Relaxed structures: amorphous B35H35N30 at 1.638 g/cm³

A learned potential made each cell by melting and quenching, and DFT then relaxed it at 0 K.

A cell of the glass, at a fixed density (B47H47N40), relaxed in r2SCAN+rVV10:
134
Lattice="10.4191 0 0 0 10.4191 0 0 0 10.4191" pbc="T T T"
H 1.149 7.85 0
B 3.012 6.03 0.06
H 6.33 0.593 0.155
H 6.917 4.978 0.195
N 3.917 0.904 0.327
B 0.536 6.748 0.268
H 1.779 3.241 0.351
H 3.179 7.178 0.385
B 7.706 9.034 0.36
N 6.391 5.801 0.519
B 0.869 9.073 0.488
H 7.142 6.563 0.656
N 8.386 7.753 0.764
N 2.279 9.488 0.895
B 1.342 2.338 0.99
H 3.06 5.273 0.994
B 6.629 10.248 1.035
B 4.439 3.208 1.174
H 0.192 2.349 1.34
H 0.716 6.505 1.444
H 0.158 8.882 1.413
B 3.929 1.673 1.688
B 5.902 5.344 1.88
N 2.328 1.747 2.016
N 5.036 4.187 2.078
H 8.982 5.043 2.051
B 8.854 7.914 2.135
H 4.7 9.149 2.051
H 4.984 6.67 2.192
B 2.542 8.954 2.166
N 6.168 0.158 2.34
H 1.976 0.817 2.25
H 9.018 9.037 2.526
H 2.36 6.365 2.608
N 4.014 8.74 2.693
B 8.253 5.635 2.809
H 0.198 0.067 2.883
B 5.079 1.122 2.92
H 2.187 2.273 2.881
H 6.601 8.132 2.938
B 6.073 3.801 3
N 6.895 5.043 2.996
B 4.311 7.233 3.134
N 8.701 6.956 3.222
N 1.578 8.654 3.21
N 2.959 6.573 3.415
B 6.93 10.048 3.431
B 0.934 9.892 3.631
N 6.101 2.422 3.682
N 6.892 8.624 3.783
B 3.932 9.52 3.986
B 7.506 1.934 4.119
N 4.434 0.384 4.196
N 7.764 0.535 4.187
H 9.837 4.553 4.27
B 2.153 7.734 4.278
B 3.171 5.432 4.361
N 5.072 7.016 4.433
B 8.227 7.87 4.36
H 2.755 2.567 4.51
B 9.725 3.411 4.618
B 1.802 3.271 4.665
N 1.988 4.667 4.694
N 1.305 0.131 4.848
N 0.492 2.626 4.774
N 8.313 3.011 4.754
B 4.671 5.825 5.035
B 6.15 7.897 4.99
N 3.122 8.756 5.004
B 8.759 10.348 5.075
B 0.369 1.219 5.179
B 5.881 2.738 5.173
H 7.266 6.047 5.159
N 8.99 8.938 5.152
N 1.36 7.02 5.336
B 1.159 5.637 5.438
N 7.406 7.017 5.428
B 4.174 0.917 5.535
B 7.324 3.468 5.655
H 3.731 8.355 5.717
B 2.267 9.823 5.767
N 9.558 0.867 5.878
H 5.841 8.663 5.878
N 4.927 2.101 5.985
H 5.341 5.44 5.951
H 0.445 5.196 6.305
H 7.737 7.131 6.378
B 9.774 8.665 6.381
N 3.271 0.283 6.471
B 0.793 7.779 6.497
H 1.558 9.037 6.603
H 8.205 5.037 6.779
N 7.686 4.172 6.964
H 4.87 4.418 7.024
B 9.753 0.439 7.244
H 9.999 3.26 7.192
H 8.45 3.59 7.35
B 4.844 2.445 7.401
N 9.513 9.501 7.53
H 6.125 6.443 7.642
H 1.134 7.397 7.602
N 5.193 3.861 7.82
B 3.538 0.384 7.891
B 10.396 2.733 8.189
B 6.607 4.384 8.168
N 10.329 1.339 8.295
N 4.334 1.529 8.33
H 3.043 3.955 8.524
N 6.481 5.932 8.451
H 3.85 6.202 8.597
H 2.396 9.198 8.627
H 7.413 6.321 8.677
H 1.509 6.151 8.864
N 3.032 9.933 8.909
B 4.137 4.18 9.044
B 9.469 9.145 8.988
H 0.396 3.405 9.072
H 7.072 3.817 9.124
H 9.602 7.834 9.1
H 7.659 10.297 9.134
N 4.166 5.684 9.424
B 0.456 0.666 9.474
H 8.807 6.143 9.509
N 8.106 9.475 9.517
B 5.543 6.326 9.709
B 4.28 1.86 9.753
N 1.564 5.869 9.846
H 5.463 7.527 9.779
N 0.219 9.775 9.772
H 1.285 4.888 9.861
H 1.222 1.388 10.227
N 4.47 3.238 10.155
B 9.337 7.033 10.192
B 3.14 10.205 10.348

A cell of the glass, at a fixed density (B46H46N40), relaxed in r2SCAN+rVV10:
132
Lattice="10.3822 0 0 0 10.3822 0 0 0 10.3822" pbc="T T T"
H 0.598 2.848 0.13
B 1.053 3.947 0.056
H 8.811 3.309 0.506
H 5.256 1.213 0.562
B 5.714 7.288 0.592
H 9.07 7.38 0.698
N 2.999 1.41 0.819
B 4.439 2.093 0.896
B 2.223 5.913 0.933
B 0.685 8.101 0.947
B 3.243 8.296 0.854
H 9.158 9.886 1.046
N 1.115 4.826 1.206
H 6.25 6.266 1.189
B 7.464 5.549 1.276
N 4.646 7.777 1.31
H 6.904 4.477 1.407
N 1.963 7.417 1.372
H 0.691 9.316 1.424
H 3.222 5.568 1.535
N 9.669 7.64 1.481
B 2.775 0.421 1.844
B 9.697 9.169 1.842
N 3.327 9.498 1.76
B 4.661 9.077 2.012
H 5.904 2.743 2.233
N 4.904 2.592 2.254
H 2.051 7.47 2.387
B 0.855 4.328 2.499
H 8.273 3.726 2.57
N 8.124 5.985 2.582
N 0.526 2.884 2.712
B 9.293 6.782 2.657
N 5.701 9.713 2.739
H 5.647 0.338 2.83
H 6.644 9.355 2.76
H 5.745 6.891 2.905
N 2.057 0.846 2.991
B 9.746 2.147 2.973
B 1.827 2.28 3.032
N 8.494 3.023 3.293
N 9.724 9.509 3.264
H 7.646 2.455 3.367
B 4.286 3.058 3.392
B 9.829 0.545 3.611
N 2.836 3.17 3.551
H 2.113 0.284 3.829
N 1.203 5.021 3.775
B 7.226 5.867 3.829
N 6.116 6.792 3.852
N 10.058 7.048 3.892
H 4.105 7.741 4.209
H 4.99 3.502 4.26
B 2.358 4.304 4.303
B 9.979 8.475 4.272
B 0.564 6.066 4.484
B 8.554 3.88 4.665
B 5.209 7.565 4.659
N 7.473 4.846 4.808
N 10.121 0.829 4.974
H 10.181 1.789 5.298
N 2.936 4.609 5.594
N 10.182 8.88 5.625
H 0.254 3.203 5.94
H 2.175 1.391 5.983
H 4.785 2.155 5.963
B 9.484 3.592 6.007
H 5.063 5.999 5.959
N 0.95 6.133 5.994
N 5.441 8.115 5.962
B 10.25 10.251 5.988
B 4.239 4.153 6.137
B 6.733 4.701 6.141
N 5.295 5.044 6.19
H 1.334 7.068 6.182
H 7.607 7.627 6.332
H 4.66 8.646 6.339
H 10.073 8.216 6.38
B 1.992 5.106 6.511
H 6.975 9.699 6.624
B 6.681 8.317 6.662
B 8.28 2.586 6.804
N 4.543 2.761 6.756
N 9.301 4.863 6.889
B 10.088 5.967 6.937
N 2.401 1.268 6.964
N 7.08 3.477 6.982
H 7.216 5.664 7.152
N 0.124 0.277 7.358
N 8.254 1.408 7.576
B 3.466 2.02 7.566
H 1.458 3.573 7.63
B 5.856 2.949 7.714
B 7.995 4.756 7.655
H 9.941 6.896 7.677
B 1.441 0.596 7.789
H 6.009 1.5 7.804
N 1.836 4.505 7.8
H 3.308 6.883 7.898
H 1.77 8.753 7.916
B 7.074 9.493 7.863
H 3.889 9.628 7.87
B 9.412 0.769 8.123
H 8.25 9.255 8.102
B 7.011 0.845 8.302
H 8.234 7.208 8.542
B 5.874 8.638 8.826
B 4.324 9.227 8.937
N 3.549 2.063 8.954
N 5.503 3.506 8.991
B 3.018 7.002 9.065
B 1.876 9.018 9.098
N 1.756 0.27 9.233
B 1.827 4.783 9.191
H 9.504 0.739 9.335
H 0.462 7.443 9.336
H 8.553 2.573 9.4
B 8.227 4.681 9.375
H 6.992 1.041 9.491
H 6.262 3.903 9.523
B 7.603 6.9 9.489
H 10.121 8.881 9.555
N 3.14 8.376 9.668
H 4.528 10.197 9.652
H 0.896 0.441 9.766
B 2.813 1.199 9.84
B 4.54 2.798 9.761
N 2.431 5.953 9.784
N 6.418 7.651 9.794
N 0.583 8.351 9.798
N 8.558 3.435 9.921
N 8.045 5.802 10.303

A cell of the glass, at a fixed density (B46H46N40), relaxed in r2SCAN+rVV10:
132
Lattice="10.3822 0 0 0 10.3822 0 0 0 10.3822" pbc="T T T"
N 5.956 3.675 0.016
N 1.785 9.495 0.104
N 6.211 1.203 0.21
B 0.499 4.65 0.203
N 3.921 8.326 0.447
H 7.189 9.141 0.544
N 0.239 6.021 0.64
B 0.091 2.367 0.848
B 0.407 10.282 0.8
B 2.603 8.567 0.977
N 0.895 1.261 1.121
H 4.651 8.091 1.105
N 0.528 3.694 1.244
B 6.327 6.375 1.217
B 6.199 3.784 1.507
B 6.265 1.248 1.605
B 6.598 9.063 1.573
H 1.579 1.351 1.864
N 6.184 5.15 2.004
B 0.132 5.983 2.096
N 6.264 7.705 2.06
N 1.98 8.081 2.111
N 10.309 9.603 2.093
N 6.221 2.553 2.266
H 8.89 2.644 2.272
B 0.559 8.371 2.296
N 6.228 10.309 2.261
B 0.444 4.335 2.522
H 3.398 2.089 2.888
H 4.237 5.865 2.869
N 10.293 7.209 2.872
H 4.229 3.609 3.133
B 9.342 9.981 3.096
B 5.29 5.344 3.204
H 2.164 6.02 3.199
B 2.065 7.214 3.325
B 8.888 2.316 3.405
B 5.884 7.746 3.472
B 5.623 10.309 3.548
B 9.073 7.469 3.595
N 8.977 0.91 3.694
B 5.885 2.611 3.731
H 1.731 3.189 3.715
N 0.802 3.601 3.736
N 4.917 3.958 3.822
N 8.728 8.842 3.803
B 3.545 1.649 4.033
N 8.39 6.342 4.138
H 2.835 0.704 4.21
N 5.143 1.242 4.165
H 9.018 5.53 4.207
N 5.58 8.995 4.155
N 5.829 6.457 4.303
H 7.901 9.056 4.348
N 8.898 3.391 4.465
H 2.931 9.15 4.542
H 6.749 2.78 4.565
H 8.82 0.75 4.69
B 10.346 3.146 4.777
B 7.194 5.962 4.761
H 3.735 7.282 4.844
B 2.442 8.086 4.761
B 4.066 3.971 5.029
N 3.333 2.765 5.114
H 5.173 8.917 5.081
H 5.226 1.14 5.189
B 4.686 6.564 5.376
B 7.947 3.625 5.55
H 9.469 8.757 5.683
N 7.285 4.959 5.81
N 4.015 5.212 5.834
B 0.353 2.012 6.007
N 1.861 8.077 6.192
B 2.599 2.515 6.28
H 5.008 7.223 6.345
N 1.63 1.451 6.406
H 9.767 1.444 6.461
H 7.89 2.877 6.493
H 5.555 3.174 6.451
H 1.54 7.143 6.465
N 9.881 9.124 6.534
H 3.754 9.338 6.726
H 4.871 0.698 6.776
B 0.848 9.069 6.773
B 3.629 5.674 7.034
H 9.307 9.801 7.023
H 7.282 7.525 7.13
H 2.773 3.288 7.203
B 6.939 5.32 7.161
H 0.264 3.241 7.307
B 2.838 8.825 7.268
H 10.171 5.615 7.36
B 5.858 3.211 7.601
H 7.059 9.388 7.572
B 1.553 0.904 7.752
N 7.288 6.746 7.795
N 1.606 9.779 7.845
B 5.091 0.663 7.989
N 6.396 4.482 8.122
H 1.747 6.168 8.139
H 8.27 6.675 8.111
B 5.983 9.539 8.143
N 5.658 2.08 8.406
B 0.718 3.143 8.436
B 2.932 6.429 8.384
B 0.061 5.607 8.541
H 3.988 0.527 8.552
N 3.004 8.032 8.568
H 8.249 0.962 8.774
N 1.359 1.893 8.761
N 5.554 8.316 8.839
B 6.394 7.148 9.038
H 0.737 7.994 9.127
B 1.661 8.806 9.112
N 0.507 4.371 9.168
H 3.201 5.838 9.408
B 4.202 8.281 9.447
B 6.782 4.756 9.594
B 9.033 1.007 9.681
H 1.478 1.669 9.75
B 5.97 2.284 9.755
H 7.975 4.563 9.784
H 9.48 9.355 9.75
B 10.091 6.697 9.851
H 9.25 7.55 9.985
H 6.185 0.301 10.135
H 8.836 3.075 10.092
N 6.445 6.24 10.137
N 9.742 10.261 10.105
N 9.344 2.238 10.341
H 4.995 4.02 10.263
H 2.405 10.297 10.331

A cell of the glass, at a fixed density (B47H47N40), relaxed in r2SCAN+rVV10:
134
Lattice="10.4191 0 0 0 10.4191 0 0 0 10.4191" pbc="T T T"
N 5.374 3.044 0.144
H 4.614 8.366 0.212
H 9.805 0.959 0.277
H 3.218 2.195 0.341
H 6.937 8.378 0.259
H 4.662 0.367 0.436
N 7.882 2.745 0.477
H 6.243 5.522 0.472
N 10.305 1.792 0.621
B 3.877 3.247 0.607
H 9.642 7.945 0.572
N 2.697 6.101 0.807
N 2.067 0.495 0.996
B 6.565 2.931 1.038
H 7.082 9.759 1.114
H 1.459 4.24 1.224
H 3.595 6.429 1.158
N 6.669 8.826 1.169
B 5.105 8.854 1.198
H 8.559 6.454 1.347
B 9.168 2.733 1.358
N 4.564 10.342 1.358
B 0.912 1.142 1.546
H 9.658 3.838 1.453
B 9.297 7.394 1.602
H 1.44 8.736 1.805
B 3.128 0.164 1.873
B 1.987 5.102 1.871
H 5.174 0.452 1.993
H 4.618 8.143 2.124
H 9.054 9.903 2.119
B 3.547 3.556 2.208
B 7.491 8.06 2.287
N 6.342 2.862 2.435
H 2.741 2.773 2.641
H 3.083 4.727 2.632
N 0.068 7.014 2.563
N 8.801 2.135 2.685
B 1.231 8.029 2.729
B 8.881 8.888 2.732
N 0.679 1.074 2.942
B 4.995 3.103 3.027
B 0.819 5.773 2.95
N 6.588 7.125 2.986
B 7.492 2.327 3.195
N 2.938 0.143 3.251
H 7.947 5.338 3.333
H 2.181 7.543 3.306
H 7.768 9.015 3.318
B 5.341 7.837 3.356
B 9.831 1.529 3.485
B 6.869 5.843 3.484
H 0.738 8.823 3.62
B 10.028 8.043 3.652
B 1.634 0.409 3.833
H 4.433 7.199 3.822
H 5.477 8.975 3.753
H 3.701 10.305 3.86
H 6 5.266 4.07
N 0.545 5.314 4.277
N 4.869 2.594 4.357
H 1.807 3.321 4.386
N 7.247 1.994 4.578
H 3.975 2.741 4.801
N 9.619 1.321 4.873
B 1.296 4.234 4.945
N 9.917 7.514 5.046
H 3.367 8.656 5.003
N 1.351 0.067 5.2
B 6.007 2.392 5.161
B 10.298 6.164 5.248
B 8.358 1.596 5.355
B 0.019 0.428 5.802
H 0.466 3.564 5.777
N 3.519 9.298 5.771
H 2.242 5.896 5.965
N 2.153 4.897 6.14
H 5.588 8.433 6.141
B 2.464 10.235 6.085
H 4.63 5.851 6.191
B 9.446 8.254 6.174
N 9.392 9.683 6.241
H 7.944 4.627 6.436
N 4.602 4.867 6.434
B 4.772 9.26 6.428
B 3.376 4.207 6.481
N 6.041 2.753 6.561
N 10.219 5.591 6.589
H 7.03 6.007 6.61
H 3.3 3.052 6.733
B 5.873 4.223 6.653
B 0.748 4.469 6.719
N 7.051 5.003 6.72
N 8.164 1.336 6.85
B 8.299 10.179 6.95
N 0.228 1.181 7.172
N 2.641 0.587 7.304
B 6.949 2.05 7.371
N 8.936 7.525 7.366
N 5.035 10.21 7.494
B 9.467 1.706 7.62
B 9.461 6.208 7.612
H 0.812 3.839 7.711
N 7.428 9.443 7.825
B 3.957 0.714 7.884
B 1.51 1.324 7.854
H 5.275 6.915 8.249
B 7.902 8.114 8.171
B 6.16 9.937 8.349
H 1.327 6.061 8.351
H 9.345 3.55 8.499
H 5.355 4.018 8.497
H 9.309 5.655 8.671
N 4.203 1.767 8.826
N 6.819 2.053 8.784
N 9.348 2.571 8.825
N 1.639 2.116 9.044
B 6.027 6.631 9.143
B 5.469 2.277 9.298
N 1.77 6.072 9.252
N 7.27 7.344 9.252
B 3.029 2.56 9.397
B 7.983 2.443 9.549
H 6.009 10.025 9.527
B 5.041 4.331 9.619
N 3.443 4.064 9.717
B 0.37 2.618 9.766
H 7.965 6.824 9.791
B 2.647 5.213 9.976
H 0.451 3.771 10.061
N 5.658 5.604 10.063
B 1.973 7.039 10.256
H 1.833 8.211 10.27
H 2.177 0.527 10.409
